Relaxed crystal structures

Zn3(PO4)2 (P21/c), relaxed in r2SCAN:
{"group": "P2_1/c", "cell": {"a": 8.271, "b": 9.137, "c": 8.716, "beta": 112.96}, "sites": [["Zn", "4e", 0.0131, 0.1104, 0.3704], ["Zn", "4e", 0.2962, 0.1118, 0.0562], ["Zn", "4e", 0.4158, 0.7338, 0.0311], ["P", "4e", 0.1409, 0.614, 0.6793], ["P", "4e", 0.3574, 0.0599, 0.6915], ["O", "4e", 0.044, 0.181, 0.9228], ["O", "4e", 0.1285, 0.042, 0.2359], ["O", "4e", 0.1612, 0.0201, 0.603], ["O", "4e", 0.2213, 0.7255, 0.8188], ["O", "4e", 0.2517, 0.6009, 0.5725], ["O", "4e", 0.3953, 0.1836, 0.5905], ["O", "4e", 0.3943, 0.1143, 0.8702], ["O", "4e", 0.471, 0.5761, 0.1994]]}

Ba3Zn3(TeO6)(PO4)2 (P321), relaxed in r2SCAN:
{"group": "P321", "cell": {"a": 8.486, "c": 5.294}, "sites": [["Ba", "3e", 0.438, 0, 0], ["Zn", "3f", 0.7657, 0, 0.5], ["P", "2d", "1/3", "2/3", 0.535], ["Te", "1a", 0, 0, 0], ["O", "2d", "1/3", "2/3", 0.2463], ["O", "6g", 0.0982, 0.2164, 0.207], ["O", "6g", 0.1879, 0.7069, 0.645]]}

Zn3InGaO6 (R3m), relaxed in r2SCAN:
{"group": "R3m", "cell": {"a": 3.288, "c": 41.393}, "sites": [["Zn", "3a", 0, 0, 0], ["Zn", "3a", 0, 0, 0.1243], ["Zn", "3a", 0, 0, 0.5197], ["In", "3a", 0, 0, 0.2599], ["Ga", "3a", 0, 0, 0.3955], ["O", "3a", 0, 0, 0.0624], ["O", "3a", 0, 0, 0.1719], ["O", "3a", 0, 0, 0.3481], ["O", "3a", 0, 0, 0.4431], ["O", "3a", 0, 0, 0.5671], ["O", "3a", 0, 0, 0.9528]]}
